Relaxed structures from a DFT study of SiH2(NEt2)2 adsorbed on Si(111), with one H on each top Si atom

They can include metastable forms and reference structures, such as a clean host or a free molecule. Learned potentials proposed many of the starting structures, and made any amorphous part.

A slab (C8H46N2Si73), relaxed in r2SCAN+rVV10 with the first 36 atoms held:
129
Lattice="13.3149 0 0 -6.6574 11.531 0 0 0 34" pbc="T T F"
H 4.438 0 5
H 11.096 0 5
H 1.11 1.922 5
H 7.767 1.922 5
H -2.219 3.844 5
H 4.438 3.844 5
H 1.11 5.766 5
H 7.767 5.766 5
H -2.219 7.687 5
H 4.438 7.687 5
H -5.548 9.609 5
H 1.11 9.609 5
Si 4.438 0 6.496
Si 11.096 0 6.496
Si 1.11 1.922 6.496
Si 7.767 1.922 6.496
Si -2.219 3.844 6.496
Si 4.438 3.844 6.496
Si 1.11 5.766 6.496
Si 7.767 5.766 6.496
Si -2.219 7.687 6.496
Si 4.438 7.687 6.496
Si -5.548 9.609 6.496
Si 1.11 9.609 6.496
Si 0 0 7.28
Si 6.657 0 7.28
Si 3.329 1.922 7.28
Si 9.986 1.922 7.28
Si 0 3.844 7.28
Si 6.657 3.844 7.28
Si -3.329 5.766 7.28
Si 3.329 5.766 7.28
Si 0 7.687 7.28
Si 6.657 7.687 7.28
Si -3.329 9.609 7.28
Si 3.329 9.609 7.28
Si 6.659 0 9.629
Si 3.331 1.923 9.626
Si 9.987 1.92 9.627
Si 0.001 3.844 9.626
Si 6.657 3.844 9.629
Si -3.33 5.767 9.628
Si 3.33 5.768 9.631
Si 0.002 7.687 9.63
Si 6.657 7.687 9.633
Si -3.33 9.608 9.627
Si 3.329 9.608 9.632
Si 6.656 11.529 9.63
Si 2.22 0.002 10.408
Si 8.878 0 10.418
Si -1.108 1.923 10.41
Si 5.549 1.922 10.415
Si 2.221 3.844 10.41
Si 8.878 3.841 10.407
Si -1.111 5.765 10.411
Si 5.549 5.766 10.423
Si -4.438 7.689 10.421
Si 2.22 7.687 10.426
Si -1.111 9.609 10.408
Si 5.547 9.608 10.424
Si 2.222 0.004 12.755
Si 8.878 0.003 12.772
Si -1.107 1.924 12.759
Si 5.547 1.921 12.767
Si 2.22 3.841 12.758
Si 8.88 3.84 12.754
Si -1.111 5.763 12.759
Si 5.549 5.763 12.778
Si -4.435 7.69 12.776
Si 2.219 7.685 12.783
Si -1.112 9.61 12.756
Si 5.546 9.608 12.78
Si 11.099 0.007 13.529
Si 1.111 1.922 13.523
Si 7.766 1.926 13.528
Si -2.219 3.843 13.523
Si 4.435 3.84 13.53
Si 1.105 5.756 13.524
Si 7.776 5.759 13.521
Si -2.211 7.687 13.526
Si 4.439 7.683 13.546
Si -5.543 9.619 13.524
Si 1.103 9.613 13.523
Si -2.22 11.529 13.525
H 11.111 0.036 15.022
H 1.112 1.92 15.018
H 7.765 1.938 15.024
H 4.423 3.829 15.025
H 11.092 3.843 15.019
H 1.089 5.727 15.017
H 7.804 5.732 15.013
H -2.191 7.688 15.022
H 4.441 7.671 15.042
H 1.071 9.633 15.017
H -5.527 9.657 15.017
H -2.222 11.524 15.021
H 6.601 7.47 16.23
H 3.276 9.457 16.256
H 1.574 7.931 16.483
H -4.294 7.964 16.464
H 6.245 5.235 16.596
H 8.906 0.132 16.71
H 2.757 6.678 16.859
H 6.88 8.976 17.077
H 4.616 5.444 17.24
C 6.985 7.89 17.173
C 3.396 9.918 17.249
H 4.337 10.476 17.207
H 8.633 6.468 17.303
C 1.933 7.265 17.272
C 8.463 7.547 17.305
C 5.638 5.161 17.501
H 1.117 6.585 17.523
H 1.279 10.396 17.453
C 2.251 10.893 17.486
H 5.635 4.113 17.809
H -4.443 7.956 18.231
N 6.178 7.471 18.31
N 3.533 8.906 18.286
C 2.38 8.043 18.504
H 2.353 11.379 18.458
C 6.18 6.048 18.617
H 7.196 5.723 18.874
H 1.533 8.631 18.883
Si 5.055 8.568 19.012
H 5.752 9.88 19.03
H 2.638 7.341 19.302
H 5.58 5.905 19.52
H 4.745 7.989 20.343

A slab (C8H46N2Si73), relaxed in r2SCAN+rVV10 with the first 36 atoms held:
129
Lattice="13.3149 0 0 -6.6574 11.531 0 0 0 34" pbc="T T F"
H 4.438 0 5
H 11.096 0 5
H 1.11 1.922 5
H 7.767 1.922 5
H -2.219 3.844 5
H 4.438 3.844 5
H 1.11 5.766 5
H 7.767 5.766 5
H -2.219 7.687 5
H 4.438 7.687 5
H -5.548 9.609 5
H 1.11 9.609 5
Si 4.438 0 6.496
Si 11.096 0 6.496
Si 1.11 1.922 6.496
Si 7.767 1.922 6.496
Si -2.219 3.844 6.496
Si 4.438 3.844 6.496
Si 1.11 5.766 6.496
Si 7.767 5.766 6.496
Si -2.219 7.687 6.496
Si 4.438 7.687 6.496
Si -5.548 9.609 6.496
Si 1.11 9.609 6.496
Si 0 0 7.28
Si 6.657 0 7.28
Si 3.329 1.922 7.28
Si 9.986 1.922 7.28
Si 0 3.844 7.28
Si 6.657 3.844 7.28
Si -3.329 5.766 7.28
Si 3.329 5.766 7.28
Si 0 7.687 7.28
Si 6.657 7.687 7.28
Si -3.329 9.609 7.28
Si 3.329 9.609 7.28
Si 0 0.002 9.631
Si 6.655 0 9.627
Si 3.327 1.923 9.631
Si 9.988 1.921 9.63
Si 0.001 3.841 9.631
Si 6.656 3.843 9.628
Si 3.327 5.763 9.63
Si 9.985 5.763 9.627
Si 0.001 7.687 9.627
Si 6.658 7.688 9.627
Si -3.329 9.609 9.629
Si 3.329 9.609 9.628
Si 2.219 0 10.418
Si 8.874 0 10.41
Si -1.109 1.922 10.427
Si 5.546 1.921 10.414
Si 2.218 3.843 10.427
Si 8.875 3.842 10.414
Si -1.11 5.765 10.408
Si 5.548 5.768 10.41
Si -4.438 7.686 10.411
Si 2.22 7.688 10.414
Si -1.109 9.608 10.412
Si 5.549 9.61 10.414
Si 8.871 -0.001 12.759
Si -1.109 1.922 12.784
Si 5.546 1.919 12.765
Si 2.217 3.842 12.784
Si 8.874 3.843 12.765
Si -1.112 5.767 12.756
Si 5.55 5.77 12.759
Si -4.438 7.684 12.759
Si 2.22 7.688 12.765
Si -1.109 9.607 12.761
Si 5.549 9.608 12.765
Si -4.437 11.528 12.769
Si 1.113 1.915 13.545
Si 7.765 1.921 13.527
Si 4.446 3.849 13.521
Si -2.222 3.851 13.526
Si 1.103 5.771 13.525
Si 7.767 5.766 13.526
Si -2.22 7.687 13.524
Si 4.44 7.688 13.527
Si -5.545 9.603 13.525
Si 1.109 9.609 13.526
Si -2.217 11.526 13.527
Si 4.43 11.526 13.521
H 1.122 1.899 15.041
H 7.758 1.917 15.023
H -2.233 3.883 15.02
H 4.479 3.866 15.014
H 1.079 5.797 15.018
H 7.764 5.767 15.022
H -2.219 7.684 15.019
H 4.446 7.692 15.023
H -5.533 9.585 15.018
H 1.109 9.612 15.022
H -2.208 11.511 15.021
H 4.4 11.507 15.014
H 2.337 3.655 16.245
H 12.291 1.759 16.254
H 4.109 2.234 16.547
H 6.087 11.059 16.487
H 9.864 2.101 16.622
H 3.173 5.963 16.587
H 3.048 0.918 17.049
H -5.571 11.365 17.009
H 1.19 4.633 17.135
C 11.933 2.115 17.233
H -1.34 3.208 17.186
C 2.173 4.157 17.212
C 6.771 10.992 17.336
H 10.374 0.598 17.381
C 3.822 1.606 17.393
C 10.484 1.684 17.419
H 4.242 4.819 17.388
C 3.232 5.235 17.399
H 6.875 9.935 17.591
H 4.7 1.023 17.68
N -0.497 1.689 18.308
N 2.109 3.195 18.302
H 3.087 5.757 18.346
H 10.099 2.033 18.379
C 12.916 0.254 18.534
C 3.326 2.44 18.57
H 5.283 11.385 18.839
H 4.127 3.118 18.891
Si 0.602 2.799 19.028
H -0.145 4.082 19.077
H 0.27 0.098 19.385
H 3.127 1.784 19.421
H 0.948 2.209 20.344

A slab (C8H46N2Si73), relaxed in r2SCAN+rVV10 with the first 36 atoms held:
129
Lattice="13.3149 0 0 -6.6574 11.531 0 0 0 34" pbc="T T F"
H 4.438 0 5
H 11.096 0 5
H 1.11 1.922 5
H 7.767 1.922 5
H -2.219 3.844 5
H 4.438 3.844 5
H 1.11 5.766 5
H 7.767 5.766 5
H -2.219 7.687 5
H 4.438 7.687 5
H -5.548 9.609 5
H 1.11 9.609 5
Si 4.438 0 6.496
Si 11.096 0 6.496
Si 1.11 1.922 6.496
Si 7.767 1.922 6.496
Si -2.219 3.844 6.496
Si 4.438 3.844 6.496
Si 1.11 5.766 6.496
Si 7.767 5.766 6.496
Si -2.219 7.687 6.496
Si 4.438 7.687 6.496
Si -5.548 9.609 6.496
Si 1.11 9.609 6.496
Si 0 0 7.28
Si 6.657 0 7.28
Si 3.329 1.922 7.28
Si 9.986 1.922 7.28
Si 0 3.844 7.28
Si 6.657 3.844 7.28
Si -3.329 5.766 7.28
Si 3.329 5.766 7.28
Si 0 7.687 7.28
Si 6.657 7.687 7.28
Si -3.329 9.609 7.28
Si 3.329 9.609 7.28
Si 0 0.001 9.634
Si 6.651 0.001 9.623
Si 3.326 1.922 9.629
Si 9.988 1.923 9.629
Si -0.003 3.843 9.632
Si 6.657 3.848 9.627
Si -3.328 5.766 9.628
Si 3.329 5.766 9.629
Si 0.001 7.686 9.629
Si 6.655 7.691 9.632
Si -3.331 9.609 9.629
Si 3.33 9.61 9.628
Si 2.22 -0.001 10.422
Si 8.869 0.001 10.397
Si -1.109 1.922 10.429
Si 5.547 1.927 10.406
Si 2.218 3.846 10.414
Si 8.876 3.844 10.412
Si -1.11 5.766 10.419
Si 5.547 5.768 10.418
Si 2.22 7.689 10.414
Si 8.876 7.686 10.413
Si -1.111 9.607 10.411
Si 5.547 9.613 10.427
Si 8.863 0.001 12.738
Si 5.549 1.93 12.753
Si 12.203 1.919 12.788
Si 2.217 3.845 12.764
Si 8.874 3.845 12.762
Si -1.11 5.768 12.772
Si 5.547 5.768 12.771
Si 2.221 7.69 12.765
Si 8.873 7.687 12.763
Si -1.109 9.608 12.76
Si 5.545 9.616 12.783
Si -4.435 11.527 12.777
Si 4.452 0.006 13.515
Si 11.065 0.003 13.525
Si 1.117 1.922 13.534
Si 7.765 1.922 13.517
Si 4.435 3.844 13.527
Si 11.09 3.848 13.531
Si 1.112 5.769 13.527
Si 7.767 5.766 13.53
Si -2.223 7.692 13.527
Si 4.438 7.69 13.535
Si -5.546 9.605 13.537
Si 1.109 9.612 13.52
H 4.497 0.021 15.007
H 10.976 0.008 15.013
H 1.155 1.933 15.027
H 7.767 1.911 15.014
H 4.434 3.834 15.023
H 11.065 3.857 15.027
H 1.122 5.778 15.023
H 7.773 5.763 15.026
H -2.22 7.697 15.025
H 4.433 7.685 15.031
H 1.113 9.624 15.016
H 7.788 9.57 15.029
H 6.316 11.349 16.075
H 2.391 0.049 16.292
H -0.845 2.019 16.331
H -0.414 4.402 16.678
H -3.41 10.099 16.659
H -4.257 7.993 16.777
H 1.107 3.522 16.902
H 7.317 7.852 17.03
C -3.965 10.926 17.12
C 0.106 3.679 17.31
C -0.672 2.37 17.352
H 4.511 0.495 17.548
C 8.28 7.927 17.54
Si 6.658 11.209 17.515
H 11.646 2.559 17.779
N -5.167 10.411 17.764
C 3.602 0.174 18.062
N 0.023 1.305 18.066
H 8.444 7.006 18.105
H 5.666 10.324 18.199
H 0.208 4.125 18.301
H 3.086 1.06 18.436
C -5.018 9.143 18.463
H -2.759 11.095 18.917
H -4.085 9.157 19.039
H 7.487 9.051 19.191
C 0.356 1.575 19.461
H 1.06 2.414 19.522
H 0.898 0.704 19.842
H -1.367 2.769 20.051
H 11.751 1.032 20.306
C -0.849 1.857 20.351
H -0.534 1.982 21.389

A slab (C8H46N2Si73), relaxed in r2SCAN+rVV10 with the first 36 atoms held:
129
Lattice="13.3149 0 0 -6.6574 11.531 0 0 0 34" pbc="T T F"
H 4.438 0 5
H 11.096 0 5
H 1.11 1.922 5
H 7.767 1.922 5
H -2.219 3.844 5
H 4.438 3.844 5
H 1.11 5.766 5
H 7.767 5.766 5
H -2.219 7.687 5
H 4.438 7.687 5
H -5.548 9.609 5
H 1.11 9.609 5
Si 4.438 0 6.496
Si 11.096 0 6.496
Si 1.11 1.922 6.496
Si 7.767 1.922 6.496
Si -2.219 3.844 6.496
Si 4.438 3.844 6.496
Si 1.11 5.766 6.496
Si 7.767 5.766 6.496
Si -2.219 7.687 6.496
Si 4.438 7.687 6.496
Si -5.548 9.609 6.496
Si 1.11 9.609 6.496
Si 0 0 7.28
Si 6.657 0 7.28
Si 3.329 1.922 7.28
Si 9.986 1.922 7.28
Si 0 3.844 7.28
Si 6.657 3.844 7.28
Si -3.329 5.766 7.28
Si 3.329 5.766 7.28
Si 0 7.687 7.28
Si 6.657 7.687 7.28
Si -3.329 9.609 7.28
Si 3.329 9.609 7.28
Si 6.657 0.001 9.63
Si 3.329 1.919 9.631
Si 9.984 1.921 9.627
Si 0.001 3.84 9.625
Si 6.655 3.842 9.631
Si -3.33 5.766 9.628
Si 3.331 5.769 9.627
Si 0 7.686 9.627
Si 6.659 7.687 9.63
Si -3.332 9.612 9.632
Si 3.328 9.609 9.628
Si -6.656 11.529 9.63
Si 2.217 0.002 10.431
Si 8.876 0 10.417
Si 5.547 1.921 10.424
Si 12.202 1.92 10.41
Si 2.222 3.846 10.405
Si 8.875 3.844 10.414
Si -1.108 5.761 10.404
Si 5.549 5.766 10.418
Si -4.437 7.687 10.419
Si 2.218 7.688 10.415
Si -1.11 9.608 10.41
Si 5.546 9.608 10.414
Si 2.21 0.004 12.791
Si 8.879 -0.001 12.769
Si 5.547 1.917 12.78
Si 12.201 1.922 12.758
Si 2.221 3.85 12.751
Si 8.875 3.844 12.765
Si -1.106 5.757 12.75
Si 5.547 5.765 12.771
Si -4.436 7.688 12.773
Si 2.217 7.689 12.766
Si -1.109 9.606 12.758
Si 5.546 9.605 12.764
Si 1.101 1.943 13.522
Si 7.771 1.921 13.532
Si -2.22 3.843 13.522
Si 4.435 3.844 13.529
Si 1.109 5.765 13.521
Si 7.768 5.765 13.53
Si -2.208 7.677 13.512
Si 4.435 7.687 13.53
Si 1.107 9.611 13.528
Si 7.76 9.605 13.535
Si -2.221 11.521 13.532
Si 4.443 11.529 13.529
H 11.105 0 15.025
H 7.785 1.923 15.027
H 1.078 2.008 15.012
H -2.215 3.848 15.018
H 4.42 3.855 15.026
H 1.104 5.758 15.017
H 7.772 5.756 15.027
H -2.171 7.651 15.005
H 4.43 7.686 15.025
H 1.1 9.61 15.025
H 7.73 9.584 15.026
H -2.204 11.492 15.026
H 1.751 0.19 16.205
H -3.265 9.451 16.332
H 3.479 1.633 16.462
H 6.904 7.647 16.645
H -4.161 7.963 16.556
H 5.789 2.353 16.772
H 5.732 0.594 16.974
H 5.927 9.081 16.965
C -3.717 8.809 17.099
C 5.408 1.546 17.401
C 6.454 8.249 17.438
C 3.889 1.616 17.476
H -1.888 7.713 17.493
Si -4.812 11.264 17.617
N -4.763 9.563 17.776
H 3.597 2.572 17.935
H 5.72 7.625 17.953
C -2.624 8.311 18.036
N 3.288 0.483 18.169
H 0.609 0.117 18.363
H 5.872 1.651 18.384
C 7.507 8.77 18.41
H -2.11 9.155 18.497
H -3.039 7.688 18.831
H 7.968 7.928 18.942
H 7.02 9.384 19.172
H 4.783 0.048 19.584
C 3.71 0.274 19.55
H -3.452 10.905 19.914
H 3.96 2.338 20.199
C 3.405 1.442 20.482
H 2.341 1.683 20.463
H 3.683 1.193 21.508

The free adsorbate (C8H22N2Si), relaxed in r2SCAN+rVV10:
33
C8H22N2Si
Si 0.326 0.663 1.127
H 0.01 0.19 2.504
H 1.064 1.957 1.17
C 0.748 -3.057 0.684
C 1.557 -1.859 1.171
N 1.241 -0.626 0.467
C 1.813 -0.487 -0.866
C 3.292 -0.112 -0.862
H -0.319 -2.886 0.842
H 0.904 -3.241 -0.38
H 1.034 -3.963 1.223
H 1.365 -1.705 2.236
H 2.628 -2.078 1.084
H 1.667 -1.414 -1.435
H 1.244 0.281 -1.402
H 3.893 -0.867 -0.353
H 3.441 0.84 -0.35
H 3.67 -0.018 -1.882
C -1.917 -0.615 -1.461
C -2.05 -0.003 -0.07
N -1.063 1.035 0.2
C -1.391 2.363 -0.295
C -2.375 3.124 0.589
H -0.95 -1.109 -1.562
H -1.991 0.15 -2.236
H -2.703 -1.352 -1.64
H -3.06 0.404 0.064
H -1.944 -0.793 0.681
H -0.466 2.939 -0.38
H -1.796 2.282 -1.312
H -3.308 2.571 0.714
H -1.946 3.287 1.579
H -2.619 4.095 0.154
